Relaxed structures: Fm-3m PtIn2(111) on P63/m Si3N4(10-10)

4 cells of PtIn2(111) on 3 of Si3N4(10-10), with [1-21] along [1-210]; the film is strained by −2.9% and −3.6% in the plane and +4.4% along its normal. The learned potential PET-MAD placed the film on the substrate, for up to three pairs of terminations. DFT then relaxed up to 6 Å on each side of the interface, with the rest of the substrate held and the rest of the film rigid, and the same atoms of each slab alone.

The interface (32 In, 72 N, 16 Pt and 54 Si atoms), relaxed in r2SCAN+rVV10:
174
Lattice="0 7.5971 0 -8.7082 0 0 0 0 48" pbc="T T F"
N -6.529 3.792 7.356
N -3.626 3.792 7.356
N -0.723 3.792 7.356
N -6.533 6.566 7.474
N -3.63 6.566 7.474
N -0.727 6.566 7.474
Si -7.984 7.366 7.535
Si -5.082 7.366 7.535
Si -2.179 7.366 7.535
N -7.983 1.39 7.657
N -5.08 1.39 7.657
N -2.178 1.39 7.657
Si -6.531 2.332 8.062
Si -3.629 2.332 8.062
Si -0.726 2.332 8.062
Si -6.53 5.009 8.429
Si -3.628 5.009 8.429
Si -0.725 5.009 8.429
N -7.982 5.274 9.384
N -5.079 5.274 9.384
N -2.177 5.274 9.384
N -6.531 2.349 9.818
N -3.628 2.349 9.818
N -0.725 2.349 9.818
Si -7.982 2.409 10.761
Si -5.079 2.409 10.761
Si -2.177 2.409 10.761
Si -7.984 5.399 11.121
Si -5.081 5.399 11.121
Si -2.179 5.399 11.121
N -6.533 6.233 11.563
N -3.63 6.233 11.563
N -0.728 6.233 11.563
N -7.983 1.015 11.779
N -5.08 1.015 11.779
N -2.177 1.015 11.779
N -7.983 3.803 11.785
N -5.08 3.803 11.785
N -2.177 3.803 11.785
Si -6.531 0.215 12.272
Si -3.628 0.215 12.272
Si -0.726 0.215 12.272
Si -7.982 3.583 13.508
Si -5.08 3.583 13.508
Si -2.177 3.583 13.508
N -6.531 0 13.986
N -3.628 0 13.986
N -0.726 0 13.986
N -6.531 2.776 14.007
N -3.628 2.776 14.007
N -0.726 2.776 14.007
N -7.982 5.169 14.208
N -5.08 5.169 14.208
N -2.177 5.169 14.208
Si -6.531 6.005 14.657
Si -3.628 6.005 14.657
Si -0.726 6.005 14.657
Si -6.531 1.377 15.03
Si -3.628 1.377 15.03
Si -0.726 1.377 15.03
N -7.982 1.406 15.979
N -5.08 1.406 15.979
N -2.177 1.406 15.979
N -6.531 6.191 16.38
N -3.628 6.191 16.38
N -0.726 6.191 16.38
Si -7.982 6.22 17.329
Si -5.08 6.22 17.329
Si -2.177 6.22 17.329
Si -7.982 1.592 17.702
Si -5.08 1.592 17.702
Si -2.177 1.592 17.702
N -6.531 2.428 18.151
N -3.628 2.428 18.151
N -0.726 2.428 18.151
N -7.982 0 18.373
N -5.08 0 18.373
N -2.177 0 18.373
N -7.982 4.821 18.352
N -5.08 4.821 18.352
N -2.177 4.821 18.352
Si -6.531 4.014 18.851
Si -3.628 4.014 18.851
Si -0.726 4.014 18.851
Si -7.982 7.382 20.087
Si -5.08 7.382 20.087
Si -2.177 7.382 20.087
N -6.526 3.822 20.564
N -3.633 3.822 20.564
N -0.726 3.804 20.579
N -6.528 6.581 20.605
N -3.631 6.581 20.605
N -0.726 6.578 20.595
N -7.985 1.384 20.727
N -5.08 1.388 20.746
N -2.174 1.384 20.727
Si -6.543 2.213 21.188
Si -3.616 2.213 21.188
Si -0.725 2.192 21.225
Si -6.528 5.183 21.64
Si -3.631 5.183 21.64
Si -0.725 5.184 21.629
N -7.98 5.227 22.587
N -5.08 5.212 22.625
N -2.179 5.227 22.587
N -0.725 2.245 22.946
N -6.57 2.393 22.893
N -3.588 2.393 22.893
Si -5.079 2.383 23.765
Si -7.98 2.336 23.901
Si -2.178 2.336 23.901
Si -8.004 5.223 24.331
Si -2.155 5.223 24.331
N -5.079 0.8 24.431
Si -5.079 5.188 24.386
N -0.725 6.075 24.846
N -7.958 0.88 24.911
N -2.2 0.88 24.911
N -5.079 3.599 24.94
N -6.548 6.044 24.917
N -3.61 6.044 24.916
N -8.019 3.654 24.956
N -2.14 3.653 24.956
Si -6.426 0.164 25.296
Si -3.733 0.164 25.296
Si -0.725 0.09 25.533
In -0.725 3.31 26.595
In -5.077 2.953 26.958
Pt -5.078 0.28 27.43
In -7.157 6.162 27.458
In -2.999 6.163 27.459
Pt -0.724 7.541 27.929
Pt -7.325 3.717 28.386
Pt -2.831 3.718 28.386
In -7.24 1.181 29.054
In -2.916 1.181 29.053
In -5.078 4.997 29.267
In -0.724 5.092 29.303
In -5.078 7.558 30.855
In -0.724 7.581 30.889
In -7.269 3.676 31.099
In -2.887 3.676 31.1
Pt -7.242 1.158 31.991
Pt -2.914 1.158 31.991
Pt -5.078 5.023 31.986
Pt -0.724 5.03 32.026
In -5.078 2.462 33.009
In -0.724 2.462 33.009
In -7.255 6.261 33.009
In -2.901 6.261 33.009
In -7.255 1.184 34.804
In -2.901 1.184 34.804
In -5.078 4.982 34.804
In -0.724 4.982 34.804
Pt -5.078 2.456 35.832
Pt -0.724 2.456 35.832
Pt -7.255 6.255 35.832
Pt -2.901 6.255 35.832
In -7.251 3.727 36.854
In -2.897 3.727 36.854
In -5.074 7.526 36.854
In -0.72 7.526 36.854
In -5.073 2.452 38.624
In -0.719 2.452 38.624
In -7.25 6.251 38.624
In -2.896 6.251 38.624
Pt -7.249 3.724 39.683
Pt -2.895 3.724 39.683
Pt -5.072 7.523 39.683
Pt -0.718 7.523 39.683
In -7.248 1.197 40.633
In -2.894 1.197 40.633
In -5.072 4.995 40.633
In -0.717 4.995 40.633

The strained slab of Fm-3m PtIn2(111) alone (32 In and 16 Pt atoms), relaxed in r2SCAN+rVV10:
48
Lattice="0 7.5971 0 -8.7082 0 0 0 0 26.88" pbc="T T F"
In -5.08 2.436 6.707
In -0.726 2.436 6.707
In -7.257 6.235 6.707
In -2.903 6.235 6.707
Pt -7.257 3.701 7.764
Pt -2.903 3.701 7.764
Pt -5.08 7.5 7.764
Pt -0.726 7.5 7.764
In -7.257 1.18 8.761
In -2.903 1.18 8.761
In -5.08 4.978 8.761
In -0.726 4.978 8.761
In -7.257 3.722 10.552
In -2.903 3.722 10.552
In -5.08 7.52 10.552
In -0.726 7.52 10.552
Pt -7.257 1.203 11.547
Pt -2.903 1.203 11.547
Pt -5.08 5.001 11.547
Pt -0.726 5.001 11.547
In -5.08 2.476 12.543
In -0.726 2.476 12.543
In -7.257 6.275 12.543
In -2.903 6.275 12.543
In -7.256 1.197 14.337
In -2.902 1.197 14.337
In -5.08 4.996 14.337
In -0.725 4.996 14.337
Pt -5.08 2.47 15.366
Pt -0.726 2.47 15.366
Pt -7.257 6.268 15.366
Pt -2.903 6.268 15.366
In -7.253 3.741 16.388
In -2.899 3.741 16.388
In -5.076 7.54 16.388
In -0.722 7.54 16.388
In -5.075 2.466 18.158
In -0.721 2.466 18.158
In -7.252 6.265 18.158
In -2.898 6.265 18.158
Pt -7.251 3.738 19.216
Pt -2.897 3.738 19.216
Pt -5.074 7.537 19.216
Pt -0.72 7.537 19.216
In -7.25 1.211 20.167
In -2.896 1.211 20.167
In -5.073 5.009 20.167
In -0.719 5.009 20.167
